Relaxed structures: P-3m1 PtSe2(0001) on Cmcm CaSO4(001)

9 cells of PtSe2(0001) on 5 of CaSO4(001), with [1-100] along [010]; the film is strained by +3.4% and −4.3% in the plane and +1.2% along its normal. The learned potential PET-MAD placed the film on the substrate, for up to three pairs of terminations. DFT then relaxed up to 6 Å on each side of the interface, with the rest of the substrate held and the rest of the film rigid, and the same atoms of each slab alone.

The interface (30 Ca, 120 O, 27 Pt, 30 S and 54 Se atoms), relaxed in r2SCAN+rVV10:
261
Lattice="-4.1084 4.6169 0 -15.0253 -9.2339 0 0 0 50.4" pbc="T T F"
O -15.276 -3.744 7.412
O -10.627 -3.744 7.412
O -10.087 0.873 7.412
O -5.439 0.873 7.412
O -0.79 0.873 7.412
O -13.265 -7.781 8.53
O -16.143 -6.206 8.524
O -11.495 -6.206 8.524
O -12.725 -3.164 8.53
O -8.076 -3.164 8.53
S -15.89 -3.049 8.542
S -11.241 -3.049 8.542
S -6.593 -3.049 8.542
O -10.955 -1.589 8.524
O -6.306 -1.589 8.524
O -7.536 1.453 8.53
O -2.888 1.453 8.53
S -6.053 1.568 8.542
S -1.405 1.568 8.542
O -5.766 3.028 8.524
Ca -13.887 -5.302 8.633
Ca -9.239 -5.302 8.633
Ca -8.699 -0.685 8.633
Ca -4.05 -0.685 8.633
Ca -3.51 3.932 8.633
O -15.342 -3.658 9.788
O -10.694 -3.658 9.788
O -6.045 -3.658 9.788
O -5.505 0.959 9.788
O -0.857 0.959 9.788
O -13.636 -5.573 10.9
O -13.096 -0.956 10.9
O -8.447 -0.956 10.9
O -3.799 -0.956 10.9
O -3.259 3.661 10.9
O -13.359 -7.676 12.092
S -13.05 -6.232 12.089
O -16.227 -6.093 12.093
O -11.579 -6.093 12.093
Ca -15.096 -3.93 12.077
Ca -10.447 -3.93 12.077
O -12.819 -3.06 12.092
O -8.171 -3.06 12.092
S -12.509 -1.615 12.089
S -7.861 -1.615 12.089
S -3.213 -1.615 12.089
O -11.039 -1.476 12.093
O -6.39 -1.476 12.093
Ca -9.907 0.687 12.077
Ca -5.259 0.687 12.077
Ca -0.611 0.687 12.077
O -7.63 1.557 12.092
O -2.982 1.557 12.092
S -2.673 3.002 12.089
O -5.85 3.141 12.093
O -13.644 -5.563 13.265
O -13.104 -0.946 13.265
O -8.455 -0.946 13.265
O -3.807 -0.946 13.265
O -3.267 3.671 13.265
O -15.327 -3.671 14.392
O -10.678 -3.671 14.392
O -6.03 -3.671 14.392
O -5.49 0.946 14.392
O -0.842 0.946 14.392
O -13.275 -7.765 15.572
O -16.147 -6.185 15.572
O -11.499 -6.185 15.572
Ca -13.871 -5.307 15.572
Ca -9.223 -5.307 15.572
O -12.735 -3.148 15.572
O -8.086 -3.148 15.572
S -15.914 -3.011 15.572
S -11.266 -3.011 15.572
S -6.618 -3.011 15.572
O -10.959 -1.568 15.572
O -6.311 -1.568 15.572
Ca -8.683 -0.69 15.572
Ca -4.035 -0.69 15.572
O -7.546 1.469 15.572
O -2.898 1.469 15.572
S -6.078 1.606 15.572
S -1.429 1.606 15.572
O -5.771 3.049 15.572
Ca -3.495 3.927 15.572
O -15.327 -3.671 16.751
O -10.678 -3.671 16.751
O -6.03 -3.671 16.751
O -5.49 0.946 16.751
O -0.842 0.946 16.751
O -13.644 -5.563 17.878
O -13.104 -0.946 17.878
O -8.455 -0.946 17.878
O -3.807 -0.946 17.878
O -3.267 3.671 17.878
O -13.363 -7.666 19.057
S -13.056 -6.223 19.057
O -16.236 -6.086 19.057
O -11.588 -6.086 19.057
Ca -15.099 -3.927 19.057
Ca -10.451 -3.927 19.057
O -12.823 -3.049 19.057
O -8.175 -3.049 19.057
S -12.516 -1.606 19.057
S -7.868 -1.606 19.057
S -3.219 -1.606 19.057
O -11.048 -1.469 19.057
O -6.399 -1.469 19.057
Ca -9.911 0.69 19.057
Ca -5.262 0.69 19.057
Ca -0.614 0.69 19.057
O -7.635 1.568 19.057
O -2.986 1.568 19.057
S -2.679 3.011 19.057
O -5.859 3.148 19.057
O -13.644 -5.563 20.237
O -13.104 -0.946 20.237
O -8.455 -0.946 20.237
O -3.807 -0.946 20.237
O -3.267 3.671 20.237
O -15.327 -3.671 21.363
O -10.678 -3.671 21.363
O -6.03 -3.671 21.363
O -5.49 0.946 21.363
O -0.842 0.946 21.363
O -13.281 -7.762 22.544
O -16.152 -6.173 22.535
O -11.5 -6.178 22.544
Ca -18.524 -5.3 22.541
Ca -13.874 -5.303 22.535
Ca -9.228 -5.301 22.541
O -12.745 -3.141 22.536
O -8.095 -3.144 22.539
S -15.917 -3.007 22.545
S -11.274 -3.001 22.538
S -6.624 -3.005 22.542
O -10.963 -1.556 22.534
O -6.314 -1.56 22.54
Ca -8.686 -0.683 22.535
Ca -4.039 -0.685 22.535
O -7.553 1.474 22.541
O -2.908 1.476 22.534
S -6.082 1.614 22.542
S -1.437 1.616 22.538
O -5.772 3.059 22.538
O -15.326 -3.67 23.73
O -10.687 -3.658 23.729
O -6.036 -3.666 23.729
O -5.492 0.953 23.729
O -0.852 0.958 23.729
O -18.275 -5.578 24.823
O -13.635 -5.567 24.818
O -13.085 -0.959 24.822
O -8.447 -0.958 24.815
O -3.79 -0.949 24.815
Ca -15.648 -8.518 25.998
O -13.358 -7.664 26.038
S -13.066 -6.206 26.036
O -11.584 -6.086 26.037
Ca -15.079 -3.942 26.015
Ca -10.469 -3.912 25.999
S -7.894 -1.575 26.048
S -3.239 -1.573 26.046
Ca -9.893 0.696 26.006
Ca -5.262 0.677 26.006
O -16.269 -6.056 26.134
O -12.841 -3.008 26.131
O -8.193 -3.032 26.074
S -12.56 -1.545 26.08
O -6.408 -1.467 26.063
O -11.076 -1.425 26.131
O -7.628 1.581 26.059
O -3.021 1.609 26.134
S -2.729 3.069 26.082
O -5.866 3.171 26.07
O -13.665 -5.531 27.188
O -18.389 -5.441 27.187
O -9.097 -5.45 27.187
O -8.494 -0.871 27.183
O -3.866 -0.897 27.183
Se -14.198 -7.813 29.71
Se -11.297 -5.229 29.709
Se -14.819 -4.192 29.696
Se -8.42 -2.708 29.732
Se -11.877 -1.681 29.75
Se -2.013 -1.14 29.73
Se -5.552 -0.092 29.698
Se -9.051 0.929 29.698
Se -2.628 2.41 29.751
Pt -13.399 -5.788 31.003
Pt -16.89 -4.772 31.028
Pt -14.004 -2.203 31.027
Pt -4.135 -1.684 31.009
Pt -7.635 -0.663 31.01
Pt -7.008 -4.265 31.053
Pt -10.499 -3.245 31.075
Pt -1.237 0.861 31.076
Pt -4.738 1.892 31.051
Se -12.001 -7.359 32.312
Se -15.473 -6.336 32.336
Se -12.615 -3.792 32.335
Se -6.226 -2.227 32.319
Se -6.853 1.352 32.318
Se -9.087 -4.838 32.362
Se -9.697 -1.223 32.352
Se -3.34 0.3 32.351
Se -3.927 3.889 32.362
Se -13.992 -8.024 35.066
Se -11.11 -5.459 35.066
Se -14.605 -4.433 35.066
Se -8.227 -2.894 35.066
Se -11.722 -1.868 35.066
Se -5.345 -0.329 35.066
Se -8.84 0.697 35.066
Se -2.462 2.236 35.066
Se -5.958 3.262 35.066
Pt -13.207 -6.003 36.386
Pt -16.702 -4.977 36.386
Pt -10.324 -3.438 36.386
Pt -13.82 -2.412 36.386
Pt -3.946 -1.899 36.386
Pt -7.442 -0.873 36.386
Pt -10.937 0.152 36.386
Pt -1.064 0.665 36.386
Pt -4.559 1.692 36.386
Se -15.303 -6.549 37.704
Se -8.925 -5.01 37.704
Se -12.42 -3.984 37.704
Se -15.916 -2.958 37.704
Se -6.043 -2.445 37.704
Se -9.538 -1.419 37.704
Se -3.16 0.12 37.704
Se -6.655 1.146 37.704
Se -3.773 3.711 37.704
Se -13.853 -8.191 40.415
Se -10.971 -5.626 40.415
Se -14.466 -4.6 40.415
Se -8.088 -3.061 40.415
Se -11.584 -2.035 40.415
Se -5.206 -0.496 40.415
Se -8.701 0.53 40.415
Se -2.323 2.069 40.415
Se -5.819 3.095 40.415
Pt -13.06 -6.18 41.719
Pt -16.556 -5.154 41.719
Pt -10.178 -3.615 41.719
Pt -13.673 -2.588 41.719
Pt -3.8 -2.075 41.719
Pt -7.295 -1.05 41.719
Pt -10.791 -0.024 41.719
Pt -0.917 0.489 41.719
Pt -4.413 1.515 41.719
Se -15.151 -6.731 43.042
Se -8.773 -5.192 43.042
Se -12.269 -4.166 43.042
Se -15.764 -3.14 43.042
Se -5.891 -2.627 43.042
Se -9.386 -1.601 43.042
Se -3.009 -0.062 43.042
Se -6.504 0.964 43.042
Se -3.621 3.529 43.042

The strained slab of P-3m1 PtSe2(0001) alone (27 Pt and 54 Se atoms), relaxed in r2SCAN+rVV10:
81
Lattice="-4.1084 4.6169 0 -15.0253 -9.2339 0 0 0 26.88" pbc="T T F"
Se -14.173 -7.823 6.787
Se -11.29 -5.258 6.787
Se -14.785 -4.232 6.787
Se -8.407 -2.694 6.788
Se -11.902 -1.667 6.787
Se -2.029 -1.154 6.787
Se -5.525 -0.128 6.788
Se -9.019 0.898 6.786
Se -2.642 2.437 6.786
Pt -13.381 -5.81 8.11
Pt -16.875 -4.784 8.11
Pt -7.001 -4.272 8.11
Pt -10.498 -3.245 8.11
Pt -13.992 -2.219 8.109
Pt -4.119 -1.705 8.11
Pt -7.615 -0.68 8.11
Pt -1.238 0.859 8.11
Pt -4.732 1.886 8.109
Se -15.47 -6.364 9.411
Se -9.092 -4.825 9.411
Se -12.589 -3.799 9.411
Se -16.083 -2.773 9.411
Se -6.21 -2.26 9.41
Se -9.706 -1.235 9.412
Se -3.327 0.307 9.41
Se -6.822 1.332 9.41
Se -3.941 3.897 9.411
Se -14.017 -7.998 12.119
Se -11.134 -5.433 12.119
Se -14.63 -4.407 12.119
Se -8.252 -2.868 12.119
Se -11.747 -1.842 12.119
Se -5.369 -0.303 12.119
Se -8.865 0.723 12.119
Se -2.487 2.262 12.119
Se -5.982 3.288 12.119
Pt -13.232 -5.978 13.439
Pt -16.727 -4.952 13.439
Pt -10.349 -3.413 13.439
Pt -13.845 -2.387 13.439
Pt -3.971 -1.874 13.439
Pt -7.467 -0.848 13.439
Pt -10.962 0.178 13.439
Pt -1.089 0.691 13.439
Pt -4.584 1.717 13.439
Se -15.328 -6.523 14.756
Se -8.95 -4.984 14.756
Se -12.445 -3.958 14.756
Se -15.941 -2.932 14.756
Se -6.067 -2.419 14.756
Se -9.563 -1.393 14.756
Se -3.185 0.146 14.756
Se -6.68 1.172 14.756
Se -3.798 3.737 14.756
Se -13.878 -8.165 17.468
Se -10.995 -5.6 17.468
Se -14.491 -4.574 17.468
Se -8.113 -3.035 17.468
Se -11.608 -2.009 17.468
Se -5.23 -0.47 17.468
Se -8.726 0.556 17.468
Se -2.348 2.095 17.468
Se -5.843 3.121 17.468
Pt -13.085 -6.154 18.771
Pt -16.581 -5.128 18.771
Pt -10.203 -3.589 18.771
Pt -13.698 -2.563 18.771
Pt -3.825 -2.05 18.771
Pt -7.32 -1.024 18.771
Pt -10.816 0.002 18.771
Pt -0.942 0.515 18.771
Pt -4.438 1.541 18.771
Se -15.176 -6.705 20.094
Se -8.798 -5.166 20.094
Se -12.293 -4.14 20.094
Se -15.789 -3.114 20.094
Se -5.916 -2.601 20.094
Se -9.411 -1.575 20.094
Se -3.033 -0.036 20.094
Se -6.529 0.99 20.094
Se -3.646 3.555 20.094
